Relaxed structures: Pm-3m MgPd(110) on P21/c As2Se3(010)

4 cells of MgPd(110) on 1 of As2Se3(010), with [1-10] along [100]; the film is strained by −2.8% and −3.8% in the plane and +2.7% along its normal. The learned potential PET-MAD placed the film on the substrate, for up to three pairs of terminations. DFT then relaxed up to 6 Å on each side of the interface, with the rest of the substrate held and the rest of the film rigid, and the same atoms of each slab alone.

The interface (20 As, 24 Mg, 24 Pd and 30 Se atoms), relaxed in r2SCAN+rVV10:
98
Lattice="4.3063 0 0 -0.1093 12.1222 0 0 0 50.4" pbc="T T F"
Se 2.314 10.37 6.842
Se 2.379 4.961 6.997
As 3.853 12.05 7.691
As 3.94 3.297 7.833
Se 0.331 7.639 7.89
Se 2.532 1.573 8.83
As 1.745 9.346 8.925
As 1.745 6.024 9.043
Se 0.171 11.004 9.749
Se 0.216 4.325 9.926
Se 4.123 7.921 11.826
Se 4.177 1.185 12.11
As 2.615 6.195 12.673
As 2.608 2.859 12.892
Se 1.805 10.65 12.938
Se 4.013 4.589 13.898
As 0.4 8.92 13.945
As 0.517 0.134 14.163
Se 1.97 7.246 14.726
Se 2.025 1.86 15.01
Se 2.172 10.262 16.817
Se 2.227 4.877 17.101
As 3.68 11.988 17.664
As 3.797 3.203 17.882
Se 0.184 7.533 17.929
Se 2.391 1.472 18.889
As 1.589 9.264 18.936
As 1.582 5.927 19.154
Se 0.02 10.938 19.717
Se 0.074 4.201 20.001
Se 4.123 7.921 21.808
Se 4.177 1.185 22.092
As 2.615 6.195 22.655
As 2.608 2.859 22.873
Se 1.805 10.65 22.92
Se 4.013 4.589 23.88
As 0.4 8.92 23.926
As 0.517 0.134 24.145
Se 1.97 7.246 24.708
Se 2.025 1.86 24.992
Se 1.818 10.203 26.86
Se 1.939 5.019 27.273
As 3.343 11.813 27.33
As 3.407 3.251 27.527
Se 2.1 1.448 28.623
Se 3.836 7.493 28.901
As 1.116 5.79 29.784
As 1.057 9.234 29.843
Se 4.046 11.26 29.82
Se 4.171 3.731 29.934
Mg 2.935 1.391 31.422
Mg 3.058 7.477 31.675
Mg 2.958 4.454 32.114
Mg 2.926 10.474 32.064
Pd 0.746 12.047 32.233
Pd 0.825 2.866 32.251
Pd 0.882 5.999 32.31
Pd 0.858 8.946 32.296
Pd 2.953 2.878 34.287
Pd 2.979 5.974 34.35
Pd 2.871 12.043 34.267
Mg 0.815 1.395 34.434
Pd 2.95 8.966 34.355
Mg 0.811 4.408 34.461
Mg 0.807 7.472 34.501
Mg 0.756 10.521 34.455
Mg 2.977 1.401 36.639
Mg 2.959 4.421 36.63
Mg 2.904 10.51 36.63
Pd 0.809 2.907 36.71
Pd 0.8 5.942 36.716
Mg 2.94 7.467 36.68
Pd 0.773 8.991 36.719
Pd 0.73 12.02 36.71
Mg 0.824 1.404 38.961
Pd 2.963 2.919 38.961
Mg 0.797 4.434 38.961
Pd 2.936 5.95 38.961
Mg 0.769 7.465 38.961
Pd 2.909 8.98 38.961
Mg 0.742 10.495 38.961
Pd 2.881 12.011 38.961
Mg 2.974 1.404 41.195
Pd 0.808 2.92 41.234
Mg 2.946 4.434 41.195
Pd 0.78 5.95 41.234
Mg 2.919 7.465 41.195
Pd 0.753 8.981 41.234
Mg 2.892 10.495 41.195
Pd 0.726 12.011 41.234
Pd 2.956 2.922 43.341
Pd 2.929 5.952 43.341
Pd 2.901 8.983 43.341
Pd 2.874 12.013 43.341
Mg 0.818 1.409 43.623
Mg 0.79 4.439 43.623
Mg 0.763 7.47 43.623
Mg 0.736 10.5 43.623

The strained slab of Pm-3m MgPd(110) alone (24 Mg and 24 Pd atoms), relaxed in r2SCAN+rVV10:
48
Lattice="4.3063 0 0 -0.1093 12.1222 0 0 0 25.6" pbc="T T F"
Mg 2.973 1.401 6.891
Mg 2.946 4.432 6.893
Mg 2.918 7.463 6.892
Mg 2.891 10.493 6.892
Pd 0.807 2.916 7.295
Pd 0.779 5.947 7.295
Pd 0.752 8.978 7.295
Pd 0.724 12.008 7.294
Pd 2.961 2.916 9.337
Pd 2.933 5.947 9.337
Pd 2.906 8.978 9.337
Pd 2.879 12.008 9.336
Mg 0.822 1.401 9.438
Mg 0.794 4.432 9.438
Mg 0.767 7.463 9.438
Mg 0.739 10.493 9.438
Mg 2.976 1.401 11.638
Mg 2.949 4.432 11.637
Mg 2.921 7.462 11.638
Mg 2.894 10.493 11.637
Pd 0.809 2.917 11.701
Pd 0.782 5.947 11.7
Pd 0.755 8.978 11.701
Pd 0.727 12.008 11.701
Mg 0.824 1.401 13.942
Pd 2.964 2.916 13.942
Mg 0.797 4.431 13.942
Pd 2.937 5.947 13.942
Mg 0.77 7.462 13.942
Pd 2.909 8.977 13.942
Mg 0.742 10.493 13.942
Pd 2.882 12.008 13.942
Mg 2.974 1.401 16.177
Pd 0.808 2.917 16.216
Mg 2.947 4.431 16.177
Pd 0.781 5.947 16.216
Mg 2.919 7.462 16.177
Pd 0.754 8.978 16.216
Mg 2.892 10.493 16.177
Pd 0.726 12.009 16.216
Pd 2.957 2.919 18.323
Pd 2.929 5.949 18.323
Pd 2.902 8.98 18.323
Pd 2.874 12.01 18.323
Mg 0.818 1.406 18.605
Mg 0.791 4.436 18.605
Mg 0.763 7.467 18.605
Mg 0.736 10.497 18.605
